Relaxed structures: P-3m1 ZrSe2(0001) on Pbam Ca2SnO4(010)

3 cells of ZrSe2(0001) on 2 of Ca2SnO4(010), with [01-10] along [001]; the film is strained by +0.9% and −0.6% in the plane and +0.3% along its normal. The learned potential PET-MAD placed the film on the substrate, for up to three pairs of terminations. DFT then relaxed up to 6 Å on each side of the interface, with the rest of the substrate held and the rest of the film rigid, and the same atoms of each slab alone.

The interface (16 Ca, 32 O, 24 Se, 8 Sn and 12 Zr atoms), relaxed in r2SCAN+rVV10:
92
Lattice="-6.5358 0 0 -3.2679 -5.7479 0 0 0 56" pbc="T T F"
O -6.536 -4.664 6.915
O -3.268 -4.664 6.915
Sn -4.903 -0.036 7.527
Sn -1.635 -0.036 7.527
O -6.536 -1.327 7.894
O -3.268 -1.327 7.894
Ca -6.536 -3.281 9.097
Ca -3.268 -3.281 9.097
O -8.171 -4.953 9.351
O -4.904 -4.953 9.351
O -4.904 -2.093 10.363
O -1.636 -2.093 10.363
Ca -6.537 -0.406 10.549
Ca -3.269 -0.406 10.549
O -6.536 -4.179 11.795
O -3.268 -4.179 11.795
Sn -4.902 -2.874 12.237
Sn -1.634 -2.874 12.237
O -6.536 -1.569 12.712
O -3.268 -1.569 12.712
Ca -6.536 -5.345 13.995
Ca -3.268 -5.345 13.995
O -8.17 -3.66 14.107
O -4.902 -3.66 14.107
O -4.902 -0.786 15.206
O -1.634 -0.786 15.206
Ca -6.536 -2.471 15.318
Ca -3.268 -2.471 15.318
O -6.536 -4.443 16.602
O -3.268 -4.443 16.602
Sn -4.902 0 17.077
Sn -1.634 0 17.077
O -6.536 -1.305 17.552
O -3.268 -1.305 17.552
Ca -6.536 -3.277 18.836
Ca -3.268 -3.277 18.836
O -8.17 -4.962 18.947
O -4.902 -4.962 18.947
O -4.9 -2.091 20.027
O -1.633 -2.088 20.039
Ca -6.534 -0.403 20.145
Ca -3.268 -0.403 20.144
O -6.537 -4.169 21.441
O -3.261 -4.169 21.442
Sn -4.899 -2.863 21.898
Sn -1.63 -2.856 21.913
O -6.524 -1.561 22.354
O -3.273 -1.561 22.355
Ca -6.524 -5.3 23.637
Ca -3.268 -5.301 23.638
O -8.164 -3.599 23.822
O -4.897 -3.585 23.803
O -1.626 -0.712 24.708
Ca -6.533 -2.226 24.833
Ca -3.259 -2.228 24.827
O -4.895 -0.702 24.811
Se -8.206 -5.64 27.445
Se -4.95 -3.69 27.436
Se -1.658 -1.775 27.506
Zr -6.074 -5.61 29.04
Zr -2.727 -3.739 29.018
Zr -6.008 -1.747 29.077
Se -3.866 -5.594 30.595
Se -7.091 -3.691 30.606
Se -3.817 -1.809 30.596
Se -8.175 -5.613 33.646
Se -4.907 -3.697 33.646
Se -1.639 -1.781 33.646
Zr -5.991 -5.612 35.212
Zr -2.723 -3.696 35.212
Zr -5.991 -1.78 35.212
Se -3.807 -5.612 36.777
Se -7.075 -3.696 36.777
Se -3.807 -1.78 36.777
Se -8.175 -5.613 39.856
Se -4.907 -3.697 39.856
Se -1.639 -1.781 39.856
Zr -5.991 -5.612 41.421
Zr -2.723 -3.696 41.421
Zr -5.991 -1.78 41.421
Se -3.807 -5.612 42.987
Se -7.075 -3.696 42.987
Se -3.807 -1.78 42.987
Se -8.159 -5.601 46.011
Se -4.891 -3.685 46.011
Se -1.623 -1.769 46.011
Zr -5.978 -5.61 47.565
Zr -2.71 -3.694 47.565
Zr -5.978 -1.778 47.565
Se -3.787 -5.603 49.123
Se -7.055 -3.687 49.123
Se -3.787 -1.771 49.123

The strained slab of P-3m1 ZrSe2(0001) alone (24 Se and 12 Zr atoms), relaxed in r2SCAN+rVV10:
36
Lattice="-6.5358 0 0 -3.2679 -5.7479 0 0 0 35.84" pbc="T T F"
Se -8.195 -5.607 7.119
Se -4.928 -3.692 7.119
Se -1.66 -1.776 7.119
Zr -6.006 -5.611 8.679
Zr -2.738 -3.695 8.679
Zr -6.006 -1.779 8.679
Se -3.823 -5.607 10.234
Se -7.091 -3.691 10.234
Se -3.823 -1.775 10.234
Se -8.165 -5.611 13.244
Se -4.897 -3.695 13.244
Se -1.629 -1.779 13.244
Zr -5.981 -5.61 14.809
Zr -2.713 -3.694 14.809
Zr -5.981 -1.778 14.809
Se -3.797 -5.61 16.375
Se -7.065 -3.694 16.375
Se -3.797 -1.778 16.375
Se -8.165 -5.611 19.453
Se -4.897 -3.695 19.453
Se -1.629 -1.779 19.453
Zr -5.981 -5.61 21.019
Zr -2.713 -3.694 21.019
Zr -5.981 -1.778 21.019
Se -3.797 -5.61 22.584
Se -7.065 -3.694 22.584
Se -3.797 -1.778 22.584
Se -8.149 -5.599 25.609
Se -4.881 -3.683 25.609
Se -1.613 -1.767 25.609
Zr -5.968 -5.608 27.163
Zr -2.7 -3.692 27.163
Zr -5.968 -1.776 27.163
Se -3.777 -5.601 28.721
Se -7.045 -3.685 28.721
Se -3.777 -1.769 28.721

The interface (16 Ca, 32 O, 24 Se, 8 Sn and 12 Zr atoms), relaxed in r2SCAN+rVV10:
92
Lattice="-6.5358 0 0 -3.2679 -5.7479 0 0 0 56" pbc="T T F"
O -4.905 -1.869 6.808
O -1.637 -1.869 6.808
Ca -6.538 -0.511 7.045
Ca -3.27 -0.511 7.045
O -6.536 -4.233 8.114
O -3.268 -4.233 8.114
Sn -8.17 -2.897 8.544
Sn -4.902 -2.897 8.544
O -6.537 -1.609 9.124
O -3.268 -1.609 9.124
Ca -6.535 -5.338 10.365
Ca -3.267 -5.338 10.365
O -8.17 -3.673 10.426
O -4.902 -3.673 10.426
O -4.903 -0.788 11.542
O -1.635 -0.788 11.542
Ca -6.536 -2.471 11.639
Ca -3.268 -2.471 11.639
O -6.536 -4.443 12.922
O -3.268 -4.443 12.922
Sn -4.902 0 13.398
Sn -1.634 0 13.398
O -6.536 -1.305 13.873
O -3.268 -1.305 13.873
Ca -6.536 -3.277 15.156
Ca -3.268 -3.277 15.156
O -8.17 -4.962 15.268
O -4.902 -4.962 15.268
O -4.902 -2.088 16.367
O -1.634 -2.088 16.367
Ca -6.536 -0.403 16.479
Ca -3.268 -0.403 16.479
O -6.536 -4.179 17.762
O -3.268 -4.179 17.762
Sn -4.902 -2.874 18.238
Sn -1.634 -2.874 18.238
O -6.536 -1.569 18.713
O -3.268 -1.569 18.713
Ca -6.537 -5.339 20.018
Ca -3.269 -5.341 20.018
O -8.171 -3.658 20.099
O -4.903 -3.658 20.099
O -4.903 -0.792 21.228
O -1.636 -0.791 21.227
Ca -6.537 -2.461 21.274
Ca -3.269 -2.46 21.269
O -6.54 -4.473 22.533
O -3.27 -4.472 22.534
Sn -4.905 -0.017 23.11
Sn -1.637 -0.015 23.109
O -6.54 -1.345 23.534
O -3.27 -1.343 23.541
Ca -6.543 -3.358 24.622
Ca -3.269 -3.36 24.602
O -4.91 -4.738 24.845
O -8.174 -4.747 24.851
Se -3.509 -0.286 27.539
Se -3.51 -4.137 27.594
Se -6.78 -2.201 27.553
Zr -7.848 -4.151 29.134
Zr -4.559 -2.192 29.123
Zr -1.345 -0.284 29.126
Se -5.67 -4.112 30.688
Se -2.388 -2.212 30.69
Se -5.682 -0.303 30.685
Se -3.481 -4.126 33.738
Se -6.749 -2.21 33.738
Se -3.481 -0.294 33.738
Zr -7.833 -4.125 35.304
Zr -4.565 -2.209 35.304
Zr -1.297 -0.293 35.304
Se -5.65 -4.125 36.869
Se -2.382 -2.209 36.869
Se -5.65 -0.293 36.869
Se -3.481 -4.126 39.948
Se -6.749 -2.21 39.948
Se -3.481 -0.294 39.948
Zr -7.833 -4.125 41.513
Zr -4.565 -2.209 41.513
Zr -1.297 -0.293 41.513
Se -5.65 -4.125 43.079
Se -2.382 -2.209 43.079
Se -5.65 -0.293 43.079
Se -3.466 -4.114 46.104
Se -6.734 -2.198 46.104
Se -3.466 -0.282 46.104
Zr -7.82 -4.123 47.657
Zr -4.552 -2.207 47.657
Zr -1.284 -0.291 47.657
Se -5.629 -4.116 49.215
Se -2.361 -2.2 49.215
Se -5.629 -0.284 49.215

The interface (16 Ca, 32 O, 24 Se, 8 Sn and 12 Zr atoms), relaxed in r2SCAN+rVV10:
92
Lattice="-6.5358 0 0 -3.2679 -5.7479 0 0 0 56" pbc="T T F"
O -8.17 -5.042 7.043
O -4.902 -5.042 7.043
Ca -6.535 -3.573 7.046
Ca -3.267 -3.573 7.046
O -4.902 -2.159 8.023
O -1.634 -2.159 8.023
Ca -6.535 -0.454 8.171
Ca -3.267 -0.454 8.171
O -6.537 -4.192 9.491
O -3.269 -4.192 9.491
Sn -8.17 -2.888 9.927
Sn -4.902 -2.888 9.927
O -6.536 -1.583 10.401
O -3.268 -1.583 10.401
Ca -6.536 -5.345 11.684
Ca -3.268 -5.345 11.684
O -8.17 -3.66 11.796
O -4.902 -3.66 11.796
O -4.902 -0.786 12.895
O -1.634 -0.786 12.895
Ca -6.536 -2.471 13.007
Ca -3.268 -2.471 13.007
O -6.536 -4.443 14.29
O -3.268 -4.443 14.29
Sn -4.902 0 14.766
Sn -1.634 0 14.766
O -6.536 -1.305 15.241
O -3.268 -1.305 15.241
Ca -6.536 -3.277 16.524
Ca -3.268 -3.277 16.524
O -8.17 -4.962 16.636
O -4.902 -4.962 16.636
O -4.902 -2.088 17.735
O -1.634 -2.088 17.735
Ca -6.536 -0.403 17.847
Ca -3.268 -0.403 17.847
O -6.536 -4.179 19.131
O -3.268 -4.179 19.131
Sn -4.902 -2.874 19.606
Sn -1.634 -2.874 19.606
O -6.538 -1.57 20.048
O -3.266 -1.569 20.048
Ca -6.533 -5.346 21.302
Ca -3.273 -5.347 21.301
O -8.171 -3.655 21.483
O -4.902 -3.653 21.481
O -4.903 -0.786 22.472
O -1.636 -0.787 22.506
Ca -6.536 -2.473 22.742
Ca -3.27 -2.473 22.742
O -6.534 -4.438 23.96
O -3.272 -4.437 23.965
Sn -8.171 -5.713 24.298
Sn -4.904 -5.725 24.348
O -6.518 -1.143 24.853
O -3.29 -1.139 24.858
Se -8.167 -3.66 27.324
Se -4.896 -5.533 27.365
Se -4.921 -1.741 27.388
Zr -9.218 -5.57 28.939
Zr -5.988 -3.619 28.935
Zr -2.727 -1.754 28.891
Se -7.045 -5.569 30.478
Se -3.792 -3.651 30.48
Se -7.097 -1.72 30.48
Se -4.877 -5.565 33.522
Se -8.145 -3.649 33.522
Se -4.877 -1.733 33.522
Zr -9.229 -5.564 35.088
Zr -5.961 -3.648 35.088
Zr -2.693 -1.732 35.088
Se -7.045 -5.564 36.653
Se -3.777 -3.648 36.653
Se -7.045 -1.732 36.653
Se -4.877 -5.565 39.732
Se -8.145 -3.649 39.732
Se -4.877 -1.733 39.732
Zr -9.229 -5.564 41.297
Zr -5.961 -3.648 41.297
Zr -2.693 -1.732 41.297
Se -7.045 -5.564 42.863
Se -3.777 -3.648 42.863
Se -7.045 -1.732 42.863
Se -4.862 -5.553 45.888
Se -8.129 -3.637 45.888
Se -4.862 -1.721 45.888
Zr -9.216 -5.562 47.441
Zr -5.948 -3.647 47.441
Zr -2.68 -1.73 47.441
Se -7.025 -5.555 48.999
Se -3.757 -3.639 48.999
Se -7.025 -1.723 48.999
